Relaxed surfaces of Cu2HgGeSe2S2 (C2)

Miller indices refer to the conventional cell with roughly a = 12.2 Å, b = 5.7 Å, c = 5.7 Å, beta = 116.9°. A slab's termination, or an adsorbate's site, needn't be the most stable one. Unless it was free, the lattice is the bulk crystal's, which may come from another functional.

A (100) slab (6 Cu, 3 Ge, 3 Hg, 6 S and 6 Se atoms), relaxed in r2SCAN:
24
Lattice="5.6418 0 0 0 5.6551 0 0 0 30.3143" pbc="T T F"
Cu 0.102 0.086 8.166
Se 4.339 1.833 8.188
S 1.41 4.087 8.356
Hg 2.855 0.183 9.675
Ge 0.075 2.985 9.795
S 1.289 1.675 11.192
Se 4.352 4.274 11.28
Cu 5.609 0.336 12.465
Cu 2.781 2.828 12.457
S 4.107 1.482 13.729
Se 1.548 4.565 13.654
Ge 2.882 0.212 15.157
Hg 5.612 3.039 15.157
S 4.107 4.597 16.585
Se 1.548 1.514 16.66
Cu 5.609 0.088 17.849
Cu 2.781 3.251 17.858
Se 4.352 1.805 19.034
S 1.289 4.404 19.122
Ge 0.075 3.094 20.519
Hg 2.855 0.241 20.639
S 1.41 1.992 21.958
Cu 0.102 0.338 22.149
Se 4.339 4.246 22.127

A (100) slab (6 Cu, 3 Ge, 3 Hg, 6 S and 6 Se atoms), relaxed in r2SCAN with the first 8 atoms held:
24
Lattice="5.6418 0 0 0 5.6551 0 0 0 28.88" pbc="T T F"
Se 1.57 1.368 12.537
S 4.129 4.453 12.459
Cu 2.811 3.1 13.73
Cu 5.631 5.594 13.723
Se 4.391 1.672 14.916
S 1.308 4.242 14.994
Hg 2.816 0.141 16.421
Ge 0.086 2.969 16.421
Se 4.866 3.633 7.254
S 0.829 2.025 7.358
Cu 5.633 0.105 8.25
Cu 2.819 2.726 8.242
Se 1.618 4.45 9.537
S 4.092 1.28 9.59
Hg 5.625 2.874 10.975
Ge 2.906 0.074 11.05
S 1.328 1.697 17.831
Se 4.394 4.287 17.929
Cu 2.821 2.831 19.129
Cu 0.061 0.325 19.151
S 4.168 1.453 20.358
Se 1.612 4.532 20.359
Hg 4.829 3.807 21.57
Ge 3.073 0.11 21.923

A (001) slab (12 Cu, 6 Ge, 6 Hg, 12 S and 12 Se atoms), relaxed in r2SCAN with the first 22 atoms held:
48
Lattice="6.6783 0 0 1.9121 10.2276 0 0 0 29.2436" pbc="T T F"
Se 6.639 1.361 11.427
Se 4.255 6.475 11.427
Hg 1.141 3.649 12.105
Hg 5.436 8.763 12.105
Se 3.652 3.082 12.782
Se 7.947 8.196 12.782
Cu 0.236 0.122 13.513
Cu 4.532 5.235 13.513
S 6.673 4.778 14.139
S 4.289 9.892 14.139
Ge 3.538 1.554 14.622
Ge 7.833 6.668 14.622
S 5.731 1.228 15.105
S 3.348 6.341 15.105
Cu 6.758 3.161 15.73
Cu 4.375 8.275 15.73
Se 2.295 2.449 16.462
Se 6.59 7.563 16.462
Hg 3.475 4.737 17.139
Hg 7.771 9.851 17.139
Se 5.987 4.17 17.816
Se 3.604 9.283 17.816
Se 5.771 6.863 7.625
Se 1.198 2.029 7.68
Hg 3.56 7.812 8.05
Cu 6.257 8.85 8.845
S 4.466 3.603 8.937
Cu 2.264 3.727 8.95
S 1.818 8.951 9.143
Ge 1.188 0.699 9.503
Ge 5.522 5.407 9.633
S 3.356 0.159 10.085
S 1.078 5.259 10.066
Cu 4.446 2.114 10.621
Cu 2.052 7.229 10.681
Cu 2.466 1.239 18.611
Cu 6.846 6.336 18.583
S 4.656 0.766 19.116
S 2.331 5.869 19.179
Ge 5.949 2.562 19.62
Ge 3.368 7.87 19.73
S 5.693 7.635 20.117
S 1.33 2.169 20.311
Cu 2.645 3.953 20.267
Cu 7.204 9.297 20.371
Hg 5.408 5.561 21.2
Se 4.609 3.277 21.547
Se 2.383 8.691 21.617

A (110) slab (12 Cu, 6 Ge, 6 Hg, 12 S and 12 Se atoms), relaxed in r2SCAN with the first 22 atoms held:
48
Lattice="6.7379 0 0 1.873 10.2104 0 0 0 29.1353" pbc="T T F"
S 3.206 2.859 11.394
S 7.511 7.964 11.394
Hg 0.764 3.418 12.068
Hg 5.07 8.523 12.068
Se 6.298 1.149 12.766
Se 3.865 6.254 12.766
Cu 4.079 2.011 13.311
Cu 1.646 7.116 13.311
Se 7.388 5.059 14.162
Se 4.956 10.164 14.162
Ge 0.762 0.285 14.648
Ge 5.067 5.39 14.648
S 3.961 3.453 15.069
S 8.267 8.558 15.069
Cu 1.831 3.702 15.814
Cu 6.136 8.807 15.814
S 0.844 1.734 16.393
S 5.149 6.839 16.393
Hg 5.14 2.293 17.067
Hg 2.708 7.398 17.067
Se 3.936 0.023 17.764
Se 1.503 5.129 17.764
Se 2.098 2.297 7.648
Se 6.193 7.092 7.722
Hg 7.011 9.38 8.012
Cu 7.114 3.147 8.874
Se 2.915 5.97 8.91
Cu 4.285 7.871 8.969
Se 5.474 1.313 9.148
Ge 3.048 1.499 9.578
Ge 7.506 6.444 9.693
S 3.875 9.708 10.103
S 6.233 4.637 10.187
Cu 4.013 4.886 10.737
Cu 8.428 9.966 10.755
Cu 1.713 0.915 18.335
Cu 6.051 6.061 18.357
Se 4.985 3.952 19.151
Se 2.672 9.037 19.186
Ge 7.044 9.191 19.586
Ge 2.677 4.494 19.728
S 1.451 2.48 20.052
S 6.067 7.331 20.226
Cu 3.88 7.315 20.348
Cu 5.984 2.245 20.41
Hg 3.214 1.319 21.068
S 2.69 5.773 21.422
S 5.325 0.383 21.461

A (101) slab (12 Cu, 6 Ge, 6 Hg, 12 S and 12 Se atoms), relaxed in r2SCAN:
48
Lattice="5.6418 0 0 0 15.5213 0 0 0 24.2436" pbc="T T F"
Se 1.714 11.7 6.867
S 1.273 7.853 7.008
Se 1.51 0.498 7.187
S 1.285 4.16 7.184
Cu 0.595 9.831 7.655
Hg 0.311 13.617 7.682
Ge 0.356 6.025 7.763
Cu 0.236 2.354 7.912
Cu 2.593 4.139 9.031
Ge 2.822 0.41 9.128
S 4.014 2.343 9.09
Hg 2.775 8.361 9.129
Se 4.41 10.372 9.115
Cu 2.598 12.158 9.051
Se 4.217 6.003 9.262
S 4.017 13.997 9.302
S 1.284 12.071 10.958
Cu 5.575 13.928 10.981
Ge 0.031 10.192 11.146
Se 1.539 0.25 11.167
Hg 5.573 2.328 11.182
Se 1.457 4.56 11.156
S 1.22 8.255 11.235
Cu 5.517 6.426 11.302
Cu 2.697 8.194 12.942
S 4.041 6.365 13.009
Ge 2.851 4.428 13.097
Se 4.278 10.061 13.087
Hg 2.752 12.292 13.062
Se 4.36 14.371 13.077
Cu 2.755 0.692 13.262
S 4.105 2.549 13.285
S 1.196 0.623 14.941
Se 1.396 8.617 14.982
Se 1.589 4.248 15.128
Hg 5.596 6.259 15.115
Ge 0.001 14.21 15.115
Cu 5.419 2.462 15.192
Cu 5.414 10.481 15.212
S 1.193 12.278 15.154
Cu 3.057 12.267 16.331
Ge 3.177 8.595 16.48
Hg 3.132 1.004 16.561
Cu 3.416 4.789 16.589
S 4.106 10.46 17.059
Se 4.331 14.123 17.057
S 4.094 6.767 17.236
Se 4.535 2.921 17.376
